Relaxed structures: Fm-3m SrF2(110) on R3m BaTiO3(11-20)

3 cells of SrF2(110) on 3 of BaTiO3(11-20), with [1-1-2] along [0001]; the film is strained by −1.8% and −2.1% in the plane and +1.8% along its normal. The learned potential PET-MAD placed the film on the substrate, for up to three pairs of terminations. DFT then relaxed up to 6 Å on each side of the interface, with the rest of the substrate held and the rest of the film rigid, and the same atoms of each slab alone.

The interface (21 Ba, 54 F, 63 O, 27 Sr and 21 Ti atoms), relaxed in r2SCAN+rVV10:
186
Lattice="4.0169 5.6645 0 -7.9878 5.6645 0 0 0 51.2" pbc="T T F"
O -2.026 4.232 6.673
O 1.975 4.232 6.673
O -2.011 9.896 6.673
Ba -4.006 5.642 7.705
Ba -0.004 5.642 7.705
Ba 3.998 5.642 7.705
O -0.041 2.667 7.849
O -4.027 8.331 7.849
O -0.026 8.331 7.849
Ti -1.997 3.031 7.928
Ti 2.004 3.031 7.928
Ti -1.982 8.695 7.928
O -6.03 6.909 9.189
O -2.029 6.909 9.189
O 1.973 6.909 9.189
O -2.031 4.158 9.34
O 1.97 4.158 9.34
O -2.016 9.822 9.34
Ti -5.93 5.744 10.647
Ti -1.928 5.744 10.647
Ti 2.073 5.744 10.647
Ba 0.005 2.823 10.703
O -4.062 5.613 10.65
O -0.061 5.613 10.65
O 3.941 5.613 10.65
Ba -3.982 8.488 10.703
Ba 0.02 8.488 10.703
O -2.033 4.17 12.103
O 1.969 4.17 12.103
O -6.026 7.002 12.068
O -2.025 7.002 12.068
O 1.977 7.002 12.068
O -2.017 9.834 12.103
O -0.06 2.771 13.499
Ti -1.955 2.886 13.499
Ti 2.047 2.886 13.499
Ba -3.989 5.661 13.499
Ba 0.013 5.661 13.499
Ba 4.014 5.661 13.499
O -4.047 8.436 13.499
O -0.045 8.436 13.499
Ti -1.939 8.551 13.499
O -2.033 4.17 14.895
O 1.969 4.17 14.895
O -6.026 7.002 14.93
O -2.025 7.002 14.93
O 1.977 7.002 14.93
O -2.017 9.834 14.895
Ba 0.005 2.829 16.326
O -4.054 5.604 16.326
O -0.053 5.604 16.326
O 3.949 5.604 16.326
Ti -5.949 5.718 16.326
Ti -1.947 5.719 16.326
Ti 2.054 5.719 16.326
Ba -3.981 8.493 16.326
Ba 0.02 8.493 16.326
O -6.026 7.002 17.722
O -2.025 7.002 17.722
O 1.977 7.002 17.722
O -2.033 4.17 17.757
O 1.969 4.17 17.757
O -2.017 9.834 17.757
O -0.06 2.771 19.153
Ti -1.955 2.886 19.153
Ti 2.047 2.886 19.153
Ba -3.989 5.661 19.153
Ba 0.013 5.661 19.153
Ba 4.014 5.661 19.153
O -4.047 8.436 19.153
O -0.045 8.436 19.153
Ti -1.939 8.551 19.153
O -2.033 4.176 20.527
O 1.97 4.156 20.529
O -2.013 9.808 20.546
O -6.027 6.998 20.575
O -2.023 7.01 20.611
O 1.976 7.007 20.64
Ba 0 2.818 21.939
Ba 0.004 8.477 21.949
O -4.058 5.607 21.986
O -0.074 5.604 22.018
Ti -1.944 5.733 21.98
Ti 2.089 5.716 22.047
Ti -5.951 5.76 21.985
Ba -3.992 8.495 21.983
O -4.023 11.249 21.997
O 1.977 4.126 23.319
O -2.069 4.151 23.298
O -6.01 6.989 23.35
O -1.985 9.879 23.437
O -2.02 6.938 23.469
O 2.025 6.876 23.5
O -0.043 2.738 24.721
Ti -2.053 2.999 24.69
Ti 1.842 2.976 24.764
Ba -4.051 5.698 24.849
O 0.074 8.256 24.825
Ti -2.019 8.637 24.756
Ba -0.097 5.643 24.9
O -3.918 8.393 24.9
Ba -3.947 11.254 25.083
O -2.087 4.2 25.982
O 1.928 4.278 25.978
F -6.037 7.032 26.048
O -1.764 9.623 26.194
Sr -3.759 3.445 27.698
F -0.498 6.707 27.661
F -1.791 1.989 27.849
F -3.619 5.936 27.874
Sr -4.938 7.913 27.932
F -4.172 10.203 27.994
Sr 1.528 5.444 28.184
F 0.964 3.187 28.298
Sr -1.9 6.411 29.797
F -1.133 8.833 29.784
F -2.539 4.032 29.863
F -6.299 6.878 29.914
Sr -0.529 2.635 29.966
F -3.764 7.984 30.036
F 0.099 5.076 30.1
Sr -3.074 10.304 30.106
F 2.845 5.96 30.158
F 0.815 3.111 32.041
Sr -3.829 3.609 31.997
F -3.131 5.969 31.977
F -0.571 6.958 32.002
F -1.845 2.217 32.077
F -5.809 5.038 32.11
Sr 1.452 5.512 32.107
Sr -5.133 7.41 32.054
F -4.465 9.777 32.087
Sr -0.514 2.678 34.125
F -2.531 4.088 34.125
F 0.178 5.045 34.125
F 2.81 5.977 34.125
Sr -1.838 6.455 34.125
F -6.486 6.933 34.125
F -3.855 7.865 34.125
F -1.145 8.821 34.125
Sr -3.162 10.231 34.125
F -1.83 2.212 36.202
F 0.801 3.144 36.202
Sr -3.847 3.622 36.203
F -5.863 5.032 36.202
Sr 1.494 5.51 36.203
F -3.154 5.989 36.202
F -0.522 6.921 36.202
Sr -5.17 7.399 36.203
F -4.477 9.765 36.202
Sr -0.514 2.678 38.28
F -2.531 4.088 38.28
F 0.178 5.045 38.28
F 2.81 5.977 38.28
Sr -1.838 6.455 38.28
F -6.486 6.933 38.28
F -3.855 7.865 38.28
F -1.145 8.821 38.28
Sr -3.162 10.231 38.28
Sr -3.847 3.622 40.337
Sr 1.494 5.51 40.337
Sr -5.17 7.398 40.337
F -1.823 2.212 40.368
F 0.799 3.142 40.369
F -5.865 5.03 40.369
F -3.147 5.989 40.368
F -0.525 6.919 40.369
F -4.471 9.765 40.368
F -2.531 4.085 42.409
F 0.179 5.04 42.41
F 2.81 5.973 42.409
F -6.485 6.929 42.41
F -3.854 7.861 42.409
F -1.145 8.817 42.41
Sr -0.515 2.675 42.49
Sr -1.838 6.451 42.49
Sr -3.162 10.227 42.49
Sr -3.846 3.617 44.365
Sr 1.495 5.505 44.365
Sr -5.169 7.393 44.365
F -1.894 2.182 44.497
F 0.873 3.165 44.5
F -5.791 5.053 44.5
F -3.218 5.958 44.497
F -0.45 6.941 44.5
F -4.541 9.734 44.497

The strained slab of Fm-3m SrF2(110) alone (54 F and 27 Sr atoms), relaxed in r2SCAN+rVV10:
81
Lattice="4.0169 5.6645 0 -7.9878 5.6645 0 0 0 30.24" pbc="T T F"
F -1.895 2.192 6.824
F 0.871 3.176 6.824
F -5.794 5.063 6.823
F -3.22 5.969 6.822
F -0.454 6.952 6.822
F -4.544 9.745 6.822
Sr -3.846 3.627 6.959
Sr 1.494 5.516 6.959
Sr -5.171 7.403 6.959
Sr -0.515 2.686 8.831
Sr -1.84 6.463 8.828
Sr -3.164 10.238 8.828
F -2.529 4.097 8.913
F 0.177 5.052 8.913
F 2.81 5.985 8.913
F -6.486 6.939 8.913
F -3.854 7.873 8.912
F -1.147 8.827 8.913
F -1.827 2.222 10.958
F 0.795 3.152 10.956
Sr -3.849 3.632 10.988
F -5.868 5.04 10.957
Sr 1.492 5.52 10.988
F -3.151 5.999 10.958
F -0.528 6.929 10.957
Sr -5.172 7.408 10.988
F -4.475 9.774 10.958
Sr -0.517 2.688 13.044
F -2.534 4.099 13.044
F 0.176 5.055 13.044
F 2.807 5.987 13.044
Sr -1.841 6.465 13.044
F -6.488 6.943 13.044
F -3.857 7.875 13.044
F -1.148 8.831 13.044
Sr -3.164 10.241 13.044
F -1.833 2.223 15.121
F 0.799 3.155 15.121
Sr -3.849 3.632 15.121
F -5.866 5.043 15.121
Sr 1.491 5.521 15.121
F -3.156 5.999 15.121
F -0.525 6.931 15.121
Sr -5.173 7.409 15.121
F -4.48 9.775 15.121
Sr -0.517 2.688 17.199
F -2.534 4.099 17.199
F 0.176 5.055 17.199
F 2.807 5.987 17.199
Sr -1.841 6.465 17.199
F -6.488 6.943 17.199
F -3.857 7.875 17.199
F -1.148 8.831 17.199
Sr -3.164 10.241 17.199
F -1.826 2.223 19.287
F 0.796 3.153 19.287
Sr -3.849 3.632 19.255
F -5.868 5.041 19.287
Sr 1.491 5.52 19.255
F -3.15 5.999 19.287
F -0.527 6.929 19.287
Sr -5.173 7.409 19.255
F -4.473 9.775 19.287
F -2.533 4.095 21.328
F 0.176 5.051 21.329
F 2.807 5.984 21.328
F -6.488 6.939 21.329
F -3.857 7.872 21.328
F -1.147 8.827 21.329
Sr -0.517 2.685 21.409
Sr -1.841 6.461 21.409
Sr -3.164 10.237 21.409
Sr -3.848 3.627 23.284
Sr 1.492 5.515 23.284
Sr -5.172 7.403 23.284
F -1.897 2.192 23.416
F 0.871 3.175 23.419
F -5.793 5.063 23.419
F -3.22 5.968 23.416
F -0.453 6.952 23.419
F -4.544 9.745 23.416
